Relaxed structures: amorphous SiO2/HfO2 with an oxide layer of 75% Ra and 25% Po

Each slab has the added oxide between SiO2 below and HfO2 above. Learned potentials melted, quenched and relaxed it. DFT then relaxed only its middle, for up to 12 steps.

A slab (Hf24O106Po2Ra6Si24), relaxed in r2SCAN:
162
Lattice="10.5 0 0 0 10.5 0 0 0 30" pbc="T T F"
O 5.545 3.432 5.43
O 0.218 3.483 5.426
O 7.656 1.917 5.499
O 2.867 2.865 5.464
O 0.972 0.906 5.562
O 0.403 8.743 5.619
O 8.999 10.304 5.619
O 10.279 6.094 5.736
O 8.203 4.44 5.835
Si 1.363 2.436 5.952
Si 7.058 3.302 6.047
O 2.228 7.192 6.149
Si 0.024 10.211 6.14
Si 9.795 4.607 6.186
Si 4.264 2.882 6.31
Si 7.805 0.562 6.364
Si 0.621 7.326 6.359
O 6.435 10.212 6.36
O 4.045 9.175 6.609
O 4.459 1.349 6.839
Si 5.028 10.358 7.142
Si 3.308 7.849 7.157
O 4.31 6.599 7.447
O 1.403 2.57 7.574
O 6.815 3.069 7.618
O 4.238 3.925 7.567
O 10.083 4.404 7.798
O 0.079 10.281 7.778
O 8.265 0.832 7.909
O 0.199 7.421 7.944
O 2.075 5.135 7.979
Si 3.682 5.298 8.201
Si 1.043 3.939 8.374
O 2.537 8.238 8.546
O 5.268 10.115 8.721
Si 9.358 0.05 8.83
Si 7.044 2.894 9.215
Si 1.108 7.907 9.203
O 8.522 3.315 9.727
O 8.545 9.447 9.652
O 3.982 5.338 9.81
O 9.963 1.157 9.855
O 6.61 1.481 9.909
O 0.7 3.551 9.904
O 6.082 3.983 9.893
Si 5.765 0.114 10.143
O 0.562 9.17 10.096
O 1.383 6.733 10.292
Si 9.888 2.675 10.38
O 3.678 2.908 10.695
Si 4.714 4.204 10.746
O 1.971 0.722 10.875
O 6.37 9.393 10.982
O 4.502 0.463 11.083
Si 8 9.294 11.233
Si 3.287 1.496 11.354
Si 1.164 9.912 11.44
Si 1.718 7.073 11.84
O 8.394 7.924 11.87
O 9.762 2.792 11.966
O 2.147 8.672 11.965
O 8.279 0.178 12.064
Ra 8.159 5.469 12.131
O 5.266 4.416 12.247
O 2.946 6.313 12.562
O 0.355 6.676 12.605
O 0.341 10.344 12.739
O 3.36 1.459 12.973
Hf 9.334 1.286 13.316
Po 5.875 2.364 13.345
O 2.713 3.896 13.631
Po 4.043 9.768 13.751
Si 2.845 5.439 13.949
O 7.737 2.571 14.015
O 5.761 0.293 14.103
Si 0.168 6.678 14.25
O 0.626 1.821 14.395
O 5.193 8.211 14.489
O 9.326 5.879 14.592
Hf 2.543 2.303 14.769
O 1.48 5.826 14.755
O 0.265 8.191 14.755
O 4.125 5.783 14.904
O 9.127 0.173 15.051
O 4.911 2.709 15.059
O 2.856 0.206 15.346
Hf 0.494 10.157 15.297
Si 4.387 7.268 15.582
O 2.974 7.992 15.801
Ra 10.056 3.789 16.531
O 2.604 2.75 16.661
O 5.432 7.101 16.784
Ra 8.46 7.359 16.798
Ra 6.726 0.391 16.93
O 0.773 0.993 16.916
O 0.357 9.16 17.078
Ra 4.915 4.282 17.389
O 0.396 6.138 17.397
Hf 1.662 7.563 17.484
Hf 2.76 0.746 17.636
O 8.207 5.179 18.129
O 3.171 6.356 18.111
O 4.529 1.571 18.16
O 9.034 1.771 18.261
O 3.316 9.321 18.253
O 8.593 9.483 18.397
Hf 10.247 0.12 18.505
Hf 4.762 7.496 18.807
O 6.167 8.902 18.893
O 1.605 0.51 19.306
O 5.838 5.998 19.359
O 1.182 8.123 19.415
O 6.668 3.302 19.644
Hf 7.635 5.402 19.931
Ra 1.613 5.058 19.957
O 6.78 0.735 20.114
Hf 5.029 2.011 20.11
Hf 8.274 2.149 20.073
Hf 7.634 9.271 20.144
Hf 2.517 9.309 20.249
O 8.319 7.333 20.437
O 9.3 0.298 20.509
O 3.942 3.617 20.47
O 3.755 7.692 20.544
O 3.925 0.357 20.631
O 9.121 3.938 20.568
O 0.238 2.138 22.204
O 5.487 2.137 22.202
O 0.24 5.639 22.205
O 5.49 5.639 22.205
O 0.239 9.138 22.204
O 5.489 9.137 22.205
O 2.96 2.136 22.399
O 8.211 2.135 22.398
O 2.96 5.634 22.399
O 8.211 5.635 22.4
O 2.961 9.133 22.4
O 8.21 9.135 22.4
Hf 4.074 0.385 22.687
Hf 9.324 0.385 22.687
Hf 4.074 3.884 22.687
Hf 9.326 3.884 22.688
Hf 4.075 7.385 22.689
Hf 9.325 7.386 22.688
Hf 1.488 2.134 23.788
Hf 6.738 2.134 23.788
Hf 1.489 5.633 23.79
Hf 6.739 5.633 23.789
Hf 1.489 9.132 23.789
Hf 6.739 9.133 23.788
O 0.193 0.387 24.161
O 2.634 0.383 24.21
O 5.442 0.389 24.16
O 7.884 0.383 24.21
O 0.192 3.887 24.162
O 2.635 3.883 24.213
O 5.443 3.887 24.16
O 7.885 3.883 24.212
O 0.192 7.389 24.164
O 2.633 7.381 24.212
O 5.442 7.388 24.163
O 7.883 7.383 24.212

A slab (Hf24O106Po2Ra6Si24), relaxed in r2SCAN:
162
Lattice="10.5 0 0 0 10.5 0 0 0 30" pbc="T T F"
O 1.528 5.65 5.304
O 10.086 7.745 5.403
O 4.692 8.739 5.444
O 2.357 2.89 5.505
O 7.409 8.107 5.491
O 2.846 0.21 5.552
O 0.362 1.265 5.579
O 3.949 4.829 5.928
O 2.122 8.178 5.923
Si 0.961 7.053 5.985
O 8.904 10.155 5.972
Si 1.901 1.433 6.067
Si 2.369 4.428 6.058
Si 8.849 8.543 6.124
O 8.444 2.309 6.204
O 6.804 4.389 6.217
Si 3.306 9.261 6.151
Si 5.981 8.136 6.255
Si 9.491 1.085 6.424
Si 5.364 5.053 6.698
O 5.612 6.641 6.738
Si 8.04 3.655 7.028
O 9.398 4.539 7.279
O 1.598 4.3 7.514
O 0.579 6.617 7.502
O 6.166 9.104 7.562
O 1.927 1.31 7.7
O 8.875 8.168 7.698
O 3.611 9.394 7.75
O 9.86 1.13 8.011
Si 0.256 5.11 8.017
O 5.057 4.369 8.129
O 7.438 3.297 8.505
Si 4.966 9.235 8.641
Si 0.757 1.27 8.816
Si 6.067 3.72 9.215
Si 8.797 8.254 9.272
O 10.449 5.184 9.609
O 4.936 7.948 9.607
O 4.982 10.498 9.64
O 8.199 9.702 9.713
O 0.854 2.585 9.771
O 0.804 0.083 9.913
O 5.472 2.426 9.936
O 7.808 7.136 9.916
O 10.251 8.063 9.972
O 2.43 7.875 10.174
O 6.378 4.797 10.352
Si 5.419 1.05 10.755
Si 3.914 7.609 10.839
Si 1.038 7.918 10.95
O 4.1 5.989 11.092
Si 10.333 5.388 11.223
Si 1.227 2.835 11.331
Si 8.001 10.001 11.292
Si 0.402 0.099 11.495
O 6.774 0.529 11.48
O 2.735 3.351 11.543
Si 7.748 6.997 11.55
Si 5.457 5.283 11.589
O 0.913 6.488 11.711
O 9.325 0.292 11.802
O 0.184 3.945 11.901
O 8.936 5.915 11.852
O 4.402 1.38 11.998
O 0.963 9.176 12.025
O 7.906 8.559 12.056
O 1.094 1.419 12.164
O 4.079 8.397 12.197
O 6.439 6.382 12.279
Si 3.932 2.874 12.547
O 5.146 3.943 12.459
O 3.425 2.675 14.046
Ra 3.338 9.941 14.096
Po 3.061 6.47 14.194
Po 8.734 2.328 14.49
O 7.107 1.066 14.757
O 9.559 0.477 14.863
O 1.731 5.127 15.108
O 7.992 7.975 15.189
Hf 2.122 3.177 15.553
O 1.273 9.352 15.634
Hf 7.932 9.783 15.694
O 0.127 2.613 15.779
O 3.833 7.64 15.768
O 7.918 3.461 15.933
O 2.361 1.219 16.111
Ra 10.436 7.142 16.115
Hf 0.513 0.44 16.364
Ra 5.64 2.223 16.76
Ra 6.174 6.717 16.789
O 6.374 9.768 16.932
O 3.257 3.626 17.082
O 9.39 9.633 17.058
Ra 3.001 9.096 17.943
Ra 9.456 3.987 18.13
O 8.395 6.174 18.318
O 0.705 0.529 18.524
O 0.64 8.114 18.531
O 1.225 5.456 18.565
O 4.422 5.65 18.632
O 4.73 0.646 18.705
O 8.092 0.654 18.736
Hf 2.877 4.489 18.875
Hf 6.4 9.818 18.965
O 5.244 8.231 19.173
Hf 9.708 9.415 19.158
O 7 3.312 19.253
O 7.865 8.559 19.393
O 2.721 2.65 19.808
O 6.137 2.884 20.173
Hf 8.259 6.666 20.216
Hf 1.002 6.847 20.221
O 2.753 7.779 20.235
Hf 0.99 1.406 20.31
O 9.82 2.619 20.252
Hf 4.508 6.76 20.324
Hf 4.315 1.505 20.367
Hf 8.003 1.696 20.437
O 9.895 7.982 20.653
O 9.878 0.171 20.819
O 2.835 0.281 20.787
O 6.41 0.357 20.83
O 2.904 5.279 20.799
O 9.852 5.449 20.75
O 6.397 5.914 20.78
O 1.105 1.401 22.441
O 4.606 1.399 22.443
O 8.108 1.402 22.442
O 1.108 6.649 22.441
O 4.606 6.649 22.438
O 8.106 6.652 22.44
O 1.11 4.123 22.637
O 4.608 4.123 22.638
O 8.108 4.124 22.636
O 1.113 9.374 22.639
O 4.609 9.373 22.639
O 8.108 9.375 22.637
Hf 2.859 5.238 22.925
Hf 6.358 5.238 22.924
Hf 9.859 5.238 22.923
Hf 2.861 10.488 22.928
Hf 6.359 10.488 22.927
Hf 9.86 10.488 22.925
Hf 1.109 2.651 24.026
Hf 4.609 2.653 24.027
Hf 8.109 2.653 24.026
Hf 1.11 7.901 24.025
Hf 4.608 7.9 24.025
Hf 8.107 7.902 24.025
O 2.857 1.36 24.398
O 6.358 1.359 24.398
O 9.859 1.356 24.398
O 9.859 3.797 24.448
O 2.861 6.609 24.395
O 6.357 6.608 24.395
O 9.857 6.606 24.395
O 9.859 9.046 24.448
O 2.859 3.801 24.455
O 6.359 3.8 24.452
O 2.859 9.05 24.457
O 6.358 9.049 24.453

A slab (Hf24O106Po2Ra6Si24), relaxed in r2SCAN:
162
Lattice="10.5 0 0 0 10.5 0 0 0 30" pbc="T T F"
O 2.196 9.582 5.19
O 3.457 1.497 5.329
O 4.907 9.695 5.348
O 2.229 6.995 5.475
O 3.56 4.339 5.572
O 10.252 8.343 5.705
Si 3.481 10.419 5.76
Si 1.383 8.343 5.909
O 7.583 8.795 5.96
Si 2.72 5.62 6.239
Si 3.714 2.834 6.259
Si 6.082 9.27 6.425
O 9.355 0.16 6.545
O 10.402 2.577 6.47
O 1.267 4.969 6.559
Si 9.071 9.065 6.616
O 5.261 2.635 6.779
O 6.335 0.138 7.24
Si 0.986 3.529 7.234
Si 9.438 1.567 7.326
O 5.471 8.047 7.289
O 2.467 2.821 7.356
O 3.37 10.364 7.401
O 7.912 2.169 7.479
O 3.667 6.087 7.485
O 1.453 8.596 7.515
Si 6.341 1.71 7.595
O 9.073 8.654 8.205
Si 4.519 7.212 8.298
Si 2.511 9.425 8.418
O 0.241 3.894 8.607
O 10.253 1.353 8.72
O 9.43 6.233 8.945
O 3.45 8.221 9.009
O 5.91 1.784 9.142
O 5.423 6.327 9.273
Si 9.197 7.754 9.529
O 1.817 10.384 9.535
Si 10.365 5.077 9.623
Si 0.627 0.864 9.949
O 1.32 5.63 10.078
O 5.2 3.991 10.404
O 7.882 7.949 10.449
O 10.444 8.333 10.417
Si 5.91 2.566 10.551
O 9.478 4.487 10.819
Si 5.385 5.669 10.78
O 7.482 2.777 11.008
O 0.383 1.414 11.352
O 6.952 5.343 11.42
O 3.793 5.666 11.392
Si 2.2 5.813 11.419
O 5.507 7.302 11.533
Si 8.079 4.192 11.559
O 5.241 1.59 11.662
Si 6.861 8.149 11.696
O 1.926 7.358 11.899
O 6.598 9.762 11.875
Si 0.495 8.172 11.981
O 1.643 4.747 12.494
Si 5.585 0.34 12.694
O 9.945 7.125 12.671
O 0.656 9.522 12.768
O 8.478 3.896 13.096
O 7.438 7.643 13.138
O 4.219 10.136 13.104
Ra 8.961 0.776 13.389
Ra 3.961 7.641 13.796
Si 8.854 7.328 13.864
O 6.414 0.896 13.963
Ra 2.178 0.89 14.078
Si 1.649 4.692 14.121
O 0.224 3.969 14.539
O 2.871 3.635 14.571
Si 9.092 4.311 14.566
O 8.861 5.937 14.726
Po 5.063 3.733 14.811
O 1.859 6.115 14.798
O 9.141 8.625 14.774
O 4.969 5.616 15.306
O 8.383 3.366 15.611
O 0.65 10.2 16.215
O 3.458 0.156 16.299
Po 0.066 8.298 16.465
O 5 2.967 16.58
Ra 5.98 0.342 16.787
Ra 2.902 5.522 17.211
O 1.964 8.272 17.571
O 9.038 8.679 17.662
Hf 2.194 0.039 17.755
O 1.327 1.843 18.075
Ra 9.027 2.929 18.269
O 6.791 1.512 19.025
O 0.648 4.334 19.219
O 3.598 9.534 19.25
O 3.753 1.608 19.257
O 6.883 4.2 19.297
O 7.081 6.901 19.336
O 0.69 9.8 19.257
O 3.708 4.166 19.364
O 3.731 6.939 19.358
O 0.133 7.093 19.37
O 7.011 9.39 19.396
Hf 2.072 2.898 19.645
Hf 8.751 8.047 19.616
Hf 5.432 2.865 19.721
Hf 1.917 8.084 19.721
Hf 5.43 8.009 19.871
O 9.067 1.287 20.52
Hf 7.244 0.376 20.736
Hf 0.162 0.21 20.946
Hf 3.707 0.273 20.91
Hf 7.237 5.364 20.88
Hf 0.134 5.452 20.867
O 1.838 1.38 20.973
Hf 3.675 5.488 20.978
O 1.928 6.57 21.116
O 8.893 6.607 21.053
O 5.474 1.394 21.184
O 8.989 9.328 21.238
O 8.974 4.157 21.321
O 5.443 6.595 21.252
O 2.012 4.06 21.406
O 5.396 4.065 21.398
O 2.015 9.315 21.387
O 5.299 9.341 21.353
O 0.196 5.241 23.029
O 3.695 5.239 23.031
O 7.198 5.241 23.03
O 0.196 10.489 23.012
O 3.693 10.488 23.011
O 7.195 10.488 23.013
O 0.198 2.718 23.22
O 3.7 2.715 23.22
O 7.199 2.717 23.221
O 0.196 7.962 23.212
O 3.697 7.963 23.214
O 7.197 7.962 23.213
Hf 1.949 3.832 23.516
Hf 5.448 3.831 23.517
Hf 8.948 3.833 23.516
Hf 1.947 9.08 23.496
Hf 5.448 9.079 23.496
Hf 8.948 9.078 23.496
Hf 0.198 1.243 24.599
Hf 3.698 1.241 24.599
Hf 7.199 1.243 24.6
Hf 0.197 6.499 24.609
Hf 3.697 6.5 24.61
Hf 7.197 6.499 24.61
O 1.949 2.393 25.035
O 5.45 2.392 25.038
O 8.948 2.391 25.038
O 1.945 5.207 24.985
O 5.447 5.207 24.984
O 8.946 5.207 24.985
O 1.946 7.649 25.029
O 5.447 7.649 25.031
O 8.947 7.648 25.031
O 1.948 10.454 24.964
O 5.446 10.454 24.963
O 8.95 10.452 24.964

A slab (Hf24O106Po2Ra6Si24), relaxed in r2SCAN:
162
Lattice="10.5 0 0 0 10.5 0 0 0 30" pbc="T T F"
O 2.8 1.732 5.191
O 3.78 4.45 5.284
O 2.109 9.531 5.423
O 5.702 6.305 5.539
O 2.849 6.98 5.616
Si 4.111 5.93 5.934
Si 3.501 2.99 5.973
O 8.087 7.658 6.009
Si 2.239 0.499 6.121
O 0.204 7.961 6.321
Si 1.842 8.138 6.265
O 8.111 5.045 6.412
Si 7.133 6.383 6.411
O 0.777 1.049 6.548
O 4.866 2.257 6.463
O 9.102 10.183 6.526
O 8.94 2.442 6.836
Si 9.228 8.556 6.779
Si 9.775 1.052 7.135
O 2.535 3.349 7.237
O 3.264 0.193 7.402
Si 8.142 3.76 7.437
O 4.159 5.885 7.558
O 6.579 3.515 7.714
O 2.259 8.384 7.833
Si 5.511 2.351 7.937
O 6.653 6.576 7.953
O 4.837 8.443 7.967
Si 3.508 9.333 8.296
Si 5.133 6.892 8.402
O 8.918 8.432 8.369
O 6.283 1.079 8.583
O 9.939 0.973 8.755
Si 2.794 3.078 8.807
O 8.663 4.085 8.947
O 4.367 2.756 9.006
O 1.904 1.889 9.424
O 2.357 4.559 9.473
O 3.613 9.776 9.815
Si 0.532 1.187 9.918
Si 8.421 8.619 9.897
O 4.942 6.667 9.983
Si 6.876 0.862 10.078
O 7.938 10.159 10.127
Si 8.845 3.245 10.387
O 1.802 7.377 10.364
O 7.238 7.714 10.485
O 0.922 10.195 10.477
O 7.559 2.252 10.55
Si 1.84 5.687 10.558
O 10.2 2.352 10.729
O 0.247 5.449 10.787
O 9.749 8.294 10.776
Si 0.843 8.603 10.962
O 5.617 0.605 11.05
Si 4.405 10.029 11.205
Si 5.834 7.278 11.253
O 8.711 4.244 11.674
O 5.046 8.651 11.717
O 2.641 5.282 11.913
O 3.268 0.183 12.134
Si 9.99 5.148 12.196
O 6.022 6.308 12.467
O 1.048 8.572 12.592
O 2.853 2.756 12.812
O 0.547 4.231 13.065
Si 2.198 4.268 13.141
O 9.524 6.368 13.117
Ra 5.834 3.894 13.333
Si 3.248 1.249 13.356
Po 9.805 8.554 13.659
O 4.741 1.215 13.964
O 10.116 0.019 14.497
O 2.185 0.746 14.455
O 2.783 4.795 14.506
Si 0.743 0.939 15.259
O 10.463 7.852 15.338
O 0.452 2.47 15.521
O 7.049 4.854 15.621
Hf 5.681 0.712 15.726
O 6.222 9.259 15.689
Ra 10.087 5.059 15.822
Po 6.425 6.831 15.818
O 5.358 2.886 15.958
O 7.458 1.396 16.331
Ra 2.508 8.086 16.458
O 1.095 0.229 16.721
Ra 2.862 3.303 16.661
O 4.849 6.506 17.06
Hf 6.944 3.184 17.164
Ra 8.669 9.604 17.166
O 4.533 0.746 17.293
O 7.763 6.956 17.289
O 1.512 5.963 17.423
O 8.57 4.116 17.87
Hf 1.332 0.228 18.704
O 6.139 4.479 18.685
O 0.976 8.654 18.801
O 6.47 9.681 18.896
O 6.682 2.036 19.047
O 3.133 4.58 18.993
Hf 4.717 5.91 19.024
Hf 8.092 5.801 19.099
O 3.209 10.031 19.063
Hf 5.045 0.499 19.206
O 9.944 0.16 19.27
O 10.012 5.623 19.32
O 1.843 2.107 19.354
Hf 1.399 6.062 19.409
O 3.304 7.219 19.442
O 8.574 7.759 19.802
O 6.232 6.83 19.915
Ra 9.767 2.752 20.108
O 4.572 2.058 20.521
Hf 2.935 3.335 20.547
Hf 6.216 3.392 20.506
Hf 6.785 8.671 20.545
Hf 10.104 8.898 20.496
Hf 2.788 8.747 20.603
O 7.871 4.582 20.824
O 1.145 7.476 20.946
O 1.403 4.583 20.982
O 4.701 4.682 20.977
O 4.829 9.647 20.98
O 1.317 10.133 21.039
O 8.286 9.897 21.139
O 2.993 3.459 22.678
O 6.493 3.458 22.68
O 9.992 3.46 22.682
O 2.993 8.708 22.679
O 6.492 8.709 22.68
O 9.992 8.71 22.678
O 2.993 0.735 22.875
O 6.494 0.736 22.877
O 9.993 0.737 22.876
O 2.993 5.986 22.877
O 6.494 5.985 22.876
O 9.994 5.988 22.873
Hf 1.242 4.874 23.164
Hf 4.743 4.874 23.164
Hf 8.244 4.873 23.164
Hf 1.242 10.124 23.161
Hf 4.743 10.123 23.163
Hf 8.242 10.124 23.163
Hf 2.993 2.209 24.262
Hf 6.493 2.211 24.264
Hf 9.993 2.209 24.264
Hf 2.994 7.459 24.264
Hf 6.495 7.458 24.263
Hf 9.994 7.458 24.262
O 1.246 3.504 24.636
O 4.739 3.504 24.637
O 8.24 3.505 24.638
O 1.241 8.754 24.634
O 4.743 8.753 24.637
O 8.242 8.754 24.636
O 1.242 1.063 24.687
O 4.743 1.063 24.688
O 8.244 1.065 24.689
O 1.242 6.313 24.689
O 4.744 6.313 24.688
O 8.246 6.313 24.689

A slab (Hf24O106Po2Ra6Si24), relaxed in r2SCAN:
162
Lattice="10.5 0 0 0 10.5 0 0 0 30" pbc="T T F"
O 2.996 5.014 5.109
O 5.246 6.572 5.45
O 5.366 3.873 5.51
Si 4.455 5.193 5.812
O 7.318 8.254 6.045
O 0.257 4.085 6.074
O 7.016 1.911 6.249
Si 1.819 4.564 6.177
O 10.146 8.079 6.399
Si 5.887 7.631 6.535
O 3.101 0.407 6.63
O 2.465 3.141 6.698
Si 5.922 2.995 6.77
O 1.563 6.036 6.84
O 4.772 8.794 6.787
Si 8.675 8.676 6.882
O 8.685 10.321 6.931
O 2.119 8.527 7.216
Si 8.118 1.306 7.283
Si 0.922 7.451 7.279
Si 3.167 1.871 7.378
O 9.255 2.443 7.394
Si 3.418 9.474 7.363
O 4.739 2.2 7.526
Si 10.026 3.853 7.527
O 4.248 5.209 7.47
O 6.521 4.073 7.861
O 9.201 5.213 7.927
O 6.17 6.789 7.908
O 8.483 7.932 8.308
Si 5.619 5.339 8.38
O 7.323 1.287 8.697
O 0.644 3.569 8.681
O 2.486 1.594 8.834
Si 9.276 6.598 8.826
O 0.328 7.123 8.773
O 3.622 9.763 8.966
Si 1.195 2.306 9.581
O 0.194 1.006 9.72
O 5.705 5.341 9.968
O 4.984 1.037 10.193
Si 6.586 1.446 10.178
Si 3.72 0.002 10.419
O 8.979 6.656 10.415
Po 5.384 7.939 10.626
O 6.551 2.991 10.703
O 0.259 8.843 10.737
O 3.789 6.848 10.842
Si 0.568 10.453 10.936
O 1.6 2.809 11.025
O 2.213 0.118 11.078
O 7.465 0.574 11.205
O 4.032 3.688 11.211
Si 5.54 4.181 11.161
Si 9.622 7.821 11.418
O 4.396 9.463 11.491
O 1.887 5.171 11.78
O 8.456 8.819 11.879
Si 2.569 3.691 12.035
O 10.065 0.37 12.146
O 6.134 7.533 12.36
Si 8.46 10.402 12.368
O 6.027 4.88 12.521
Po 2.241 7.01 12.452
O 10.386 6.98 12.6
O 8.146 6.155 13.321
Si 6.562 6.25 13.272
O 2.714 3.157 13.487
O 7.997 0.217 13.82
Si 9.55 6.506 14.116
O 2.761 6.546 14.227
Ra 6.027 2.088 14.482
O 5.883 6.635 14.651
O 10.065 5.155 14.793
O 9.64 7.848 14.924
Ra 10.282 0.991 15.547
O 5.304 4.27 15.584
O 8.075 2.932 15.905
Si 5.902 5.677 16.011
Ra 2.549 4.111 16.066
O 2.272 0.029 16.294
O 4.173 1.839 16.407
O 7.457 5.725 16.487
Hf 9.119 4.461 16.61
Ra 1.613 8.015 16.572
Ra 7.693 8.612 16.724
Si 3.64 0.433 17.018
O 4.971 6.35 17.125
O 4.814 9.793 17.089
O 0.045 3.055 17.161
O 10.097 9.733 17.371
O 10.466 5.894 17.492
Ra 5.754 3.03 18.14
O 3.494 0.634 18.723
O 8.596 4.228 18.768
O 6.336 0.697 18.938
O 3.667 4.782 18.91
O 6.233 8.05 18.97
O 8.915 1.008 19.105
Hf 10.125 2.704 19.132
O 8.928 7.943 19.133
O 0.935 8.029 19.11
O 3.607 8.041 19.052
Hf 4.843 6.46 19.165
Hf 5.078 9.714 19.264
O 0.956 1.242 19.401
Hf 10.345 6.316 19.413
Hf 10.254 9.83 19.35
O 0.835 4.224 19.679
O 6.5 5.918 20.266
Hf 2.545 0.893 20.561
Hf 7.533 0.903 20.581
Hf 2.57 4.614 20.591
Hf 7.585 7.923 20.582
Hf 2.343 8.055 20.643
O 6.608 2.767 20.66
Hf 7.763 4.359 20.678
O 1.327 6.313 20.854
O 6.465 9.641 20.899
O 1.276 9.769 20.857
O 3.34 2.734 20.993
O 8.995 6.163 21.047
O 8.985 9.71 21.034
O 3.83 9.804 21.014
O 9.207 2.826 21.063
O 3.851 6.305 21.055
O 2.625 1.003 22.733
O 7.876 1.003 22.722
O 2.626 4.482 22.732
O 7.877 4.481 22.724
O 2.639 7.992 22.728
O 7.89 7.992 22.719
O 5.154 0.994 22.928
O 10.406 0.994 22.929
O 5.155 4.487 22.928
O 10.407 4.487 22.929
O 5.165 7.991 22.916
O 10.417 7.99 22.919
Hf 4.038 2.741 23.219
Hf 9.29 2.74 23.212
Hf 4.05 6.24 23.21
Hf 9.303 6.238 23.206
Hf 4.05 9.741 23.212
Hf 9.302 9.741 23.204
Hf 1.38 0.991 24.32
Hf 6.633 0.992 24.311
Hf 1.382 4.487 24.319
Hf 6.633 4.487 24.312
Hf 1.388 7.989 24.313
Hf 6.64 7.99 24.304
O 0.232 2.74 24.742
O 2.676 2.743 24.701
O 5.485 2.741 24.741
O 7.927 2.741 24.692
O 0.243 6.243 24.736
O 2.684 6.239 24.683
O 5.495 6.245 24.732
O 7.934 6.239 24.674
O 0.242 9.737 24.735
O 2.684 9.743 24.684
O 5.496 9.738 24.734
O 7.935 9.743 24.673

A slab (Hf24O106Po2Ra6Si24), relaxed in r2SCAN:
162
Lattice="10.5 0 0 0 10.5 0 0 0 30" pbc="T T F"
O 10.183 8.895 5.217
O 0.717 1.18 5.44
O 9.416 6.224 5.488
O 10.373 3.712 5.566
O 7.665 4.291 5.838
O 4.187 0.811 5.935
Si 0.645 10.102 5.912
O 5.076 3.48 5.98
Si 9.2 7.764 5.983
O 7.568 8.087 6.037
O 2.51 2.918 6.117
Si 9.216 4.729 6.142
O 2.205 9.547 6.068
Si 0.905 2.618 6.243
O 4.89 8.663 6.39
Si 3.995 2.358 6.509
O 5.842 6.102 6.547
Si 6.223 4.49 6.586
Si 3.746 9.859 6.609
Si 6.169 7.696 6.846
O 10.27 10.38 7.245
O 9.73 7.758 7.518
O 9.373 4.705 7.772
O 0.59 2.769 7.863
O 4.166 2.169 8.129
O 6.368 3.982 8.114
O 3.679 10.112 8.229
Si 9.988 9.17 8.259
O 6.127 0.39 8.411
O 8.098 2.103 8.384
O 6.428 7.874 8.469
Si 10.389 3.931 8.785
Si 4.596 0.791 8.892
O 0.977 9.071 8.88
O 8.571 9.499 8.936
Si 7.769 0.572 9.014
Si 7.522 3.549 9.144
O 0.9 5.06 9.209
O 8.098 4.987 9.842
Si 6.017 7.471 10.018
O 9.823 3.124 10.092
O 3.181 4.674 10.141
O 5.404 5.956 10.135
O 9.914 7.085 10.091
Si 0.756 8.015 10.162
O 6.842 2.87 10.418
O 2.032 7.056 10.371
O 8.42 0.837 10.533
O 4.739 1.184 10.472
Si 1.812 5.434 10.462
Si 8.612 6.276 10.724
O 7.423 7.388 10.809
O 5.025 8.515 10.823
O 0.621 0.968 10.851
Si 9.682 1.785 11.054
Si 4.456 5.025 11.055
Si 5.665 2.265 11.287
O 2.834 9.973 11.347
O 0.474 8.912 11.481
O 4.851 3.589 11.693
Si 1.303 10.299 11.786
O 1.18 5.031 11.889
Si 4.075 9.144 12.028
O 8.991 5.858 12.237
O 4.035 5.79 12.364
O 6.318 1.702 12.632
O 9.517 2.105 12.614
O 4.859 10.155 12.99
O 3.427 8.085 13.065
O 1.042 0.131 13.323
Po 0.353 6.455 13.294
Ra 1.624 2.82 13.679
Si 3.743 6.61 13.729
Po 9.175 10.289 13.651
Si 5.849 0.645 13.796
O 9.323 8.271 14.22
O 2.326 6.074 14.343
O 7.136 10.29 14.28
Ra 7.549 4.713 14.506
O 10.267 5.112 14.557
O 4.991 6.484 14.701
O 5.098 1.49 14.948
O 9.654 0.186 15.524
O 7.6 2.267 15.973
O 0.803 2.569 16.035
Hf 9.263 8.252 16.293
Hf 9.55 2.069 16.649
O 8.179 6.563 16.628
Hf 5.897 1.814 16.817
Ra 5.608 7.822 16.847
O 0.545 7.954 16.786
Ra 1.387 5.331 16.988
O 5.366 10.39 17.249
O 9.25 3.988 17.266
O 5.272 3.64 17.455
O 8.277 9.388 17.533
Ra 1.591 10.167 18.14
O 9.836 1.215 18.391
Hf 8.385 5.351 18.371
O 3.519 6.294 18.619
O 6.785 1.367 18.821
O 3.686 1.154 18.857
O 6.492 6.149 18.873
Hf 4.689 4.717 19.033
O 10.089 6.098 18.963
Hf 5.19 10.394 19.263
Hf 8.497 10.4 19.278
O 2.877 3.788 19.408
O 4.259 8.716 19.551
O 7.97 3.901 19.781
O 1.597 8.348 19.91
O 6.847 9.2 19.901
O 9.667 9.106 20.039
Ra 0.101 3.324 20.326
Hf 3.151 7.255 20.379
Hf 3.408 2.207 20.523
Hf 10.444 7.369 20.517
Hf 6.899 2.469 20.579
O 5.186 3.55 20.559
Hf 6.706 7.338 20.561
O 5.154 1.006 21.03
O 8.418 1.135 20.988
O 1.723 1.278 20.971
O 5 6.334 21.019
O 8.469 6.527 20.983
O 1.534 6.099 21.079
O 3.309 2.291 22.678
O 6.809 2.288 22.678
O 10.315 2.293 22.68
O 3.308 7.54 22.676
O 6.812 7.537 22.674
O 10.32 7.543 22.677
O 3.306 5.013 22.875
O 6.808 5.011 22.871
O 10.309 5.013 22.871
O 3.31 10.263 22.877
O 6.809 10.261 22.872
O 10.312 10.263 22.876
Hf 1.56 0.878 23.164
Hf 5.059 0.877 23.163
Hf 8.559 0.875 23.163
Hf 1.558 6.13 23.16
Hf 5.057 6.125 23.156
Hf 8.558 6.125 23.159
Hf 3.305 3.54 24.263
Hf 6.806 3.539 24.263
Hf 10.309 3.542 24.263
Hf 3.31 8.789 24.263
Hf 6.809 8.787 24.261
Hf 10.312 8.791 24.265
O 1.559 2.249 24.636
O 5.057 2.244 24.636
O 8.555 2.244 24.634
O 1.559 7.497 24.637
O 5.061 7.492 24.63
O 8.56 7.494 24.63
O 1.555 4.691 24.69
O 5.058 4.685 24.684
O 8.557 4.686 24.685
O 1.561 9.939 24.693
O 5.061 9.934 24.688
O 8.558 9.935 24.689
